Relaxed surfaces of Zr5CuBi3 (P63/mcm)

Miller indices refer to the conventional cell with roughly a = 8.8 Å, c = 5.9 Å. A slab's termination, or an adsorbate's site, needn't be the most stable one. Unless it was free, the lattice is the bulk crystal's, which may come from another functional.

A (0001) slab (24 Bi, 8 Cu and 40 Zr atoms), relaxed in r2SCAN:
72
Lattice="8.7782 0 0 0 15.2042 0 0 0 26.8145" pbc="T T F"
Zr 4.379 2.55 7.744
Zr 0.009 10.121 7.739
Cu 4.39 7.6 7.84
Bi 1.61 3.004 8.653
Bi 6.222 4.647 8.681
Bi 0.975 7.498 8.681
Bi 6.048 10.656 8.681
Bi 1.782 12.299 8.651
Bi 5.318 15.111 8.655
Zr 2.211 0.066 9.24
Zr 7.604 1.873 9.243
Zr 3.328 5.557 9.203
Zr 6.683 7.676 9.207
Zr 3.194 9.563 9.204
Zr 7.713 13.272 9.244
Zr 0.009 5.066 10.343
Zr 4.381 12.674 10.339
Zr 4.382 2.529 10.466
Cu 4.389 7.601 10.485
Zr 0.009 10.141 10.469
Cu -0.001 0.002 10.565
Zr 6.461 0.014 11.907
Zr 1.157 1.993 11.918
Zr 5.528 5.627 11.899
Zr 2.12 7.617 11.907
Zr 5.551 9.565 11.894
Zr 1.13 13.195 11.912
Bi 7.093 2.981 11.961
Bi 2.659 4.66 11.953
Bi 7.822 7.569 11.955
Bi 2.717 10.577 11.954
Bi 7.031 12.26 11.963
Bi 3.405 15.168 11.961
Cu 8.768 0 13.335
Zr 4.385 2.533 13.39
Zr 0.004 5.069 13.425
Zr 0.004 10.137 13.385
Zr 4.385 12.669 13.43
Cu 4.4 7.602 13.479
Bi 5.345 0.033 14.86
Zr 7.639 1.975 14.915
Bi 1.731 2.942 14.861
Bi 6.074 4.621 14.853
Zr 3.232 5.609 14.897
Bi 0.984 7.639 14.854
Zr 6.706 7.589 14.908
Zr 3.259 9.612 14.902
Bi 6.136 10.546 14.852
Bi 1.672 12.229 14.86
Zr 7.616 13.241 14.92
Zr 2.269 15.19 14.908
Cu 4.39 7.6 16.249
Cu 0.001 0.001 16.329
Zr 0.008 5.073 16.348
Zr 4.381 12.666 16.346
Zr 4.38 2.536 16.472
Zr 0.008 10.133 16.475
Zr 1.061 2.045 17.611
Zr 5.564 5.729 17.572
Zr 2.178 7.536 17.575
Zr 5.454 9.534 17.571
Zr 1.195 13.243 17.61
Zr 6.484 15.131 17.608
Bi 3.414 0.104 18.133
Bi 6.946 2.955 18.133
Bi 7.119 12.15 18.134
Bi 2.779 4.599 18.162
Bi 7.849 7.695 18.16
Bi 2.607 10.507 18.163
Cu -0.001 0.002 18.975
Zr 0.01 5.052 19.071
Zr 4.38 12.686 19.075

A (21-30) slab (24 Bi, 8 Cu and 40 Zr atoms), relaxed in r2SCAN:
72
Lattice="5.9073 0 0 0 23.2249 0 0 0 28.0707" pbc="T T F"
Bi 4.43 4.399 7.353
Zr 4.43 1.404 7.943
Zr 1.477 3.586 8.345
Bi 4.43 21.614 8.411
Zr 2.956 6.595 8.977
Zr 5.905 6.595 8.977
Zr 1.477 22.668 9.045
Bi 1.477 9.272 9.109
Cu 0.247 1.694 9.701
Cu 2.707 1.694 9.701
Bi 4.43 17.207 10.141
Zr 4.43 3.763 10.425
Zr 4.43 9.462 10.404
Bi 4.43 12.528 10.369
Zr 2.974 19.981 10.615
Zr 5.887 19.981 10.615
Bi 1.477 4.851 10.973
Zr 4.43 0.002 11.089
Zr 1.477 11.591 11.145
Bi 4.43 6.753 11.636
Zr 2.978 14.87 11.68
Zr 5.883 14.87 11.68
Bi 1.477 17.554 11.836
Zr 1.477 7.829 11.887
Bi 1.477 22.309 11.92
Zr 1.477 2.08 12.053
Cu 2.994 9.958 12.589
Cu 5.867 9.958 12.589
Bi 4.43 2.307 13.022
Bi 4.43 20.822 13.186
Zr 4.43 17.837 13.263
Zr 4.43 12.04 13.494
Zr 0 4.965 13.641
Zr 2.954 4.965 13.641
Bi 1.477 13.134 13.696
Zr 1.477 19.848 13.84
Zr 4.43 8.354 14.231
Zr 0 0.011 14.43
Zr 2.954 0.011 14.43
Bi 4.43 15.068 14.375
Zr 1.477 16.162 14.577
Zr 1.477 10.365 14.808
Bi 1.477 7.38 14.884
Bi 1.477 2.67 15.049
Cu 0.04 18.244 15.481
Cu 2.914 18.244 15.481
Zr 4.43 2.896 16.017
Bi 4.43 5.893 16.15
Bi 4.43 10.647 16.235
Zr 4.43 20.373 16.184
Zr 0.024 13.332 16.391
Zr 2.929 13.332 16.391
Bi 1.477 21.449 16.435
Zr 4.43 16.61 16.926
Zr 1.477 4.974 16.982
Bi 4.43 0.125 17.098
Zr 0.021 8.221 17.456
Zr 2.933 8.221 17.456
Zr 1.477 1.214 17.645
Bi 1.477 15.673 17.701
Zr 1.477 18.74 17.667
Bi 1.477 10.995 17.93
Cu 3.2 3.283 18.37
Cu 5.661 3.283 18.37
Zr 4.43 5.534 19.026
Bi 4.43 18.929 18.961
Zr 0.002 21.606 19.094
Zr 2.952 21.606 19.094
Zr 4.43 1.391 19.726
Bi 1.477 6.588 19.659
Zr 1.477 3.573 20.128
Bi 1.477 0.577 20.717
